Relaxed structures from a DFT study of C on Al's site next to Zn on Al's site in Al2O3 (R-3c)

They can include metastable forms, forms that only their symmetry keeps from distorting, and reference structures, such as a clean host or a free molecule. Many lattices were held, and may come from another functional. Learned potentials proposed many of the starting structures, and made any amorphous part.

A supercell with the defect (30 Al, 1 C, 48 O and 1 Zn atoms, charge +2, net moment 2 μB), relaxed in HSE06:
80
Lattice="4.7596 8.2438 0 9.5191 0 0 4.7596 -2.7479 -8.6642" pbc="T T T"
Al 9.622 0.017 -8.487
Al 14.19 0.092 -8.469
Al 11.902 4.121 -8.426
Al 16.651 4.119 -8.415
O 5.509 -1.425 -7.789
O 7.918 -0.153 -7.795
O 12.67 5.606 -7.737
O 12.573 -0.109 -7.582
O 10.249 1.504 -7.572
O 14.893 1.469 -7.578
O 12.808 2.764 -7.572
O 8.162 2.886 -7.586
O 15.014 3.978 -7.573
O 17.318 5.622 -7.561
O 10.377 -1.368 -7.545
O 10.296 4.078 -7.526
Zn 7.171 1.395 -6.873
Al 14.205 5.437 -6.836
Al 9.419 5.482 -6.764
Al 11.894 1.397 -6.742
Al 11.839 -1.353 -6.247
Al 9.521 2.748 -6.243
Al 14.295 2.721 -6.247
O 4.044 -1.512 -5.432
C 7.119 -1.399 -5.409
O 8.413 -1.383 -5.4
O 6.468 -0.301 -5.399
O 11.132 0.121 -5.4
O 13.36 1.344 -5.408
O 11.185 2.658 -5.401
O 8.847 4.288 -5.386
O 13.549 4.268 -5.419
O 15.639 5.538 -5.402
O 11.231 5.72 -5.409
O 8.617 1.4 -5.335
O 6.38 2.632 -5.329
Al 7.118 4.14 -4.586
Al 4.694 -0.039 -4.532
Al 9.52 0.085 -4.506
Al 11.962 4.078 -4.527
Al 11.9 1.369 -4.09
Al 7.204 1.476 -4.053
Al 14.312 5.419 -4.017
Al 9.426 5.495 -3.995
O 3.29 -0.023 -3.265
O 5.527 1.198 -3.32
O 12.643 2.857 -3.252
O 10.473 4.165 -3.29
O 7.794 5.396 -3.26
O 14.952 6.985 -3.298
O 8.042 0.036 -3.224
O 10.26 1.277 -3.217
O 7.91 2.91 -3.219
O 5.685 4.08 -3.216
O 12.656 5.386 -3.228
O 10.239 6.942 -3.233
Al 4.774 2.674 -2.444
Al 9.569 2.787 -2.42
Al 7.101 6.878 -2.403
Al 11.908 6.872 -2.357
Al 4.764 -0.046 -1.917
Al 9.507 0.004 -1.916
Al 7.129 4.127 -1.913
Al 11.928 4.129 -1.89
O 4.071 1.468 -1.175
O 1.637 -0.126 -1.128
O 6.403 -0.124 -1.068
O 6.244 2.717 -1.097
O 10.988 2.759 -1.093
O 8.791 4.029 -1.114
O 6.388 5.612 -1.082
O 11.185 5.6 -1.061
O 8.591 6.834 -1.119
O 13.361 6.893 -1.085
O 8.806 1.476 -1.029
O 4.038 4.001 -1.045
Al 2.431 1.313 -0.308
Al 7.127 1.349 -0.219
Al 4.762 5.53 -0.219
Al 9.51 5.508 -0.231

A supercell with the defect (30 Al, 1 C, 48 O and 1 Zn atoms, charge +2, net moment 2 μB), relaxed in PBEsol:
80
Lattice="4.7596 8.2438 0 9.5191 0 0 4.7596 -2.7479 -8.6642" pbc="T T T"
Al 9.566 0.005 -8.456
Al 14.235 0.015 -8.455
Al 11.889 4.092 -8.454
Al 16.657 4.134 -8.413
O 5.595 -1.41 -7.74
O 7.902 -0.14 -7.734
O 12.701 5.555 -7.744
O 12.589 -0.116 -7.583
O 10.244 1.506 -7.577
O 14.911 1.458 -7.57
O 12.82 2.747 -7.573
O 8.155 2.882 -7.58
O 15.021 3.969 -7.565
O 17.339 5.63 -7.567
O 10.388 -1.374 -7.54
O 10.302 4.066 -7.529
Zn 7.186 1.366 -6.885
Al 14.239 5.438 -6.806
Al 9.488 5.552 -6.803
Al 11.89 1.379 -6.746
Al 11.865 -1.361 -6.252
Al 14.285 2.717 -6.251
Al 9.53 2.771 -6.248
O 4.047 -1.503 -5.419
C 7.126 -1.384 -5.404
O 8.434 -1.386 -5.415
O 11.14 0.117 -5.408
O 13.362 1.345 -5.407
O 8.616 1.405 -5.35
O 6.394 2.599 -5.359
O 11.19 2.658 -5.407
O 8.856 4.302 -5.399
O 13.553 4.262 -5.418
O 15.648 5.529 -5.405
O 11.233 5.727 -5.415
O 6.484 -0.273 -5.339
Al 7.14 4.136 -4.596
Al 4.696 -0.035 -4.525
Al 9.524 0.07 -4.522
Al 11.954 4.084 -4.529
Al 11.899 1.374 -4.086
Al 7.198 1.45 -4.049
Al 14.312 5.413 -4.013
Al 9.427 5.502 -4.01
O 3.291 -0.015 -3.256
O 5.518 1.211 -3.303
O 10.469 4.167 -3.296
O 7.795 5.399 -3.256
O 14.952 6.982 -3.304
O 8.044 0.023 -3.231
O 10.252 1.275 -3.236
O 7.903 2.912 -3.243
O 12.64 2.859 -3.249
O 5.692 4.066 -3.237
O 12.65 5.389 -3.236
O 10.231 6.946 -3.218
Al 4.765 2.688 -2.417
Al 9.553 2.783 -2.417
Al 7.091 6.888 -2.416
Al 11.902 6.871 -2.358
Al 4.751 -0.028 -1.902
Al 9.506 0.017 -1.907
Al 7.132 4.119 -1.913
Al 11.916 4.121 -1.895
O 1.641 -0.129 -1.128
O 6.396 -0.123 -1.064
O 4.04 1.471 -1.132
O 8.764 1.498 -1.094
O 6.222 2.725 -1.091
O 10.966 2.762 -1.109
O 4.045 4.014 -1.079
O 8.79 4.026 -1.106
O 6.386 5.608 -1.092
O 11.189 5.598 -1.058
O 8.591 6.834 -1.105
O 13.358 6.893 -1.083
Al 2.362 1.353 -0.221
Al 7.124 1.363 -0.232
Al 4.757 5.517 -0.231
Al 9.523 5.489 -0.239

A supercell with the defect (30 Al, 1 C, 48 O and 1 Zn atoms, charge +2, net moment 2 μB), relaxed in RPBE:
80
Lattice="4.7596 8.2438 0 9.5191 0 0 4.7596 -2.7479 -8.6642" pbc="T T T"
Al 9.57 0.005 -8.459
Al 14.231 0.017 -8.455
Al 11.886 4.089 -8.453
Al 16.657 4.134 -8.413
O 5.592 -1.411 -7.739
O 7.912 -0.157 -7.732
O 12.702 5.551 -7.744
O 12.589 -0.113 -7.583
O 10.245 1.501 -7.576
O 14.902 1.454 -7.57
O 12.813 2.749 -7.572
O 8.156 2.888 -7.579
O 15.023 3.973 -7.563
O 17.341 5.627 -7.565
O 10.384 -1.375 -7.539
O 10.306 4.072 -7.526
Zn 7.184 1.361 -6.887
Al 14.242 5.438 -6.802
Al 9.487 5.55 -6.8
Al 11.889 1.38 -6.745
Al 11.865 -1.36 -6.251
Al 14.285 2.718 -6.249
Al 9.528 2.77 -6.246
O 4.045 -1.499 -5.42
C 7.127 -1.386 -5.412
O 8.438 -1.384 -5.424
O 6.48 -0.274 -5.352
O 11.137 0.113 -5.408
O 13.366 1.345 -5.406
O 6.388 2.608 -5.354
O 11.188 2.662 -5.406
O 8.853 4.299 -5.397
O 13.551 4.26 -5.418
O 15.653 5.53 -5.404
O 11.233 5.72 -5.425
O 8.623 1.407 -5.345
Al 7.139 4.137 -4.596
Al 4.696 -0.034 -4.526
Al 9.525 0.072 -4.52
Al 11.954 4.083 -4.529
Al 11.9 1.374 -4.087
Al 7.201 1.455 -4.05
Al 14.313 5.413 -4.011
Al 9.426 5.502 -4.009
O 3.287 -0.016 -3.258
O 5.522 1.212 -3.305
O 10.466 4.168 -3.296
O 7.796 5.405 -3.255
O 14.953 6.98 -3.305
O 8.04 0.025 -3.231
O 10.257 1.279 -3.232
O 7.906 2.911 -3.241
O 12.642 2.856 -3.249
O 5.687 4.067 -3.234
O 12.652 5.393 -3.235
O 10.234 6.941 -3.219
Al 4.766 2.685 -2.419
Al 9.555 2.785 -2.417
Al 7.089 6.889 -2.416
Al 11.903 6.872 -2.358
Al 4.753 -0.029 -1.905
Al 9.505 0.018 -1.908
Al 7.131 4.12 -1.912
Al 11.918 4.122 -1.894
O 1.639 -0.126 -1.128
O 6.394 -0.12 -1.064
O 4.039 1.466 -1.138
O 8.763 1.494 -1.091
O 6.226 2.724 -1.091
O 10.972 2.763 -1.106
O 4.042 4.016 -1.076
O 8.788 4.03 -1.107
O 6.383 5.605 -1.091
O 11.187 5.594 -1.056
O 8.596 6.836 -1.102
O 13.363 6.894 -1.084
Al 2.364 1.351 -0.229
Al 7.123 1.362 -0.23
Al 4.756 5.518 -0.23
Al 9.523 5.487 -0.235

A supercell with the defect (30 Al, 1 C, 48 O and 1 Zn atoms, charge +2, net moment 2 μB), relaxed in r2SCAN:
80
Lattice="4.7596 8.2438 0 9.5191 0 0 4.7596 -2.7479 -8.6642" pbc="T T T"
Al 9.571 0.011 -8.47
Al 14.208 0.066 -8.465
Al 11.891 4.106 -8.441
Al 16.654 4.123 -8.415
O 5.535 -1.43 -7.791
O 7.901 -0.172 -7.741
O 12.687 5.58 -7.741
O 12.582 -0.112 -7.582
O 10.244 1.5 -7.575
O 14.903 1.461 -7.574
O 12.813 2.755 -7.574
O 8.157 2.877 -7.587
O 15.017 3.975 -7.57
O 17.325 5.623 -7.561
O 10.379 -1.371 -7.542
O 10.298 4.071 -7.529
Zn 7.183 1.366 -6.887
Al 14.223 5.436 -6.817
Al 9.448 5.509 -6.782
Al 11.889 1.388 -6.743
Al 14.293 2.717 -6.251
Al 11.851 -1.356 -6.248
Al 9.522 2.755 -6.248
O 4.048 -1.505 -5.428
C 7.125 -1.39 -5.406
O 8.426 -1.385 -5.396
O 6.475 -0.287 -5.369
O 11.137 0.118 -5.403
O 13.363 1.345 -5.408
O 11.186 2.659 -5.405
O 8.849 4.293 -5.393
O 13.552 4.264 -5.419
O 15.646 5.535 -5.402
O 11.233 5.724 -5.418
O 8.62 1.403 -5.338
O 6.392 2.616 -5.349
Al 7.129 4.137 -4.588
Al 4.696 -0.035 -4.526
Al 9.524 0.082 -4.512
Al 11.96 4.079 -4.529
Al 11.902 1.372 -4.089
Al 7.204 1.464 -4.055
Al 14.313 5.416 -4.015
Al 9.427 5.5 -4.005
O 3.29 -0.02 -3.262
O 5.525 1.207 -3.312
O 12.643 2.859 -3.253
O 10.471 4.169 -3.297
O 7.8 5.397 -3.257
O 14.956 6.983 -3.299
O 8.044 0.032 -3.222
O 10.259 1.278 -3.223
O 7.909 2.905 -3.223
O 5.691 4.074 -3.229
O 12.654 5.39 -3.232
O 10.236 6.943 -3.226
Al 4.77 2.684 -2.427
Al 9.57 2.792 -2.423
Al 7.1 6.882 -2.406
Al 11.904 6.873 -2.355
Al 4.758 -0.034 -1.912
Al 9.511 0.002 -1.917
Al 7.128 4.121 -1.912
Al 11.927 4.128 -1.895
O 4.054 1.471 -1.158
O 1.641 -0.126 -1.129
O 6.398 -0.122 -1.065
O 6.232 2.721 -1.09
O 10.975 2.766 -1.105
O 4.045 4.011 -1.069
O 8.79 4.027 -1.109
O 6.388 5.609 -1.086
O 11.185 5.598 -1.06
O 8.592 6.838 -1.109
O 13.362 6.892 -1.084
O 8.788 1.476 -1.049
Al 2.399 1.339 -0.267
Al 7.112 1.357 -0.213
Al 4.759 5.52 -0.225
Al 9.515 5.502 -0.234
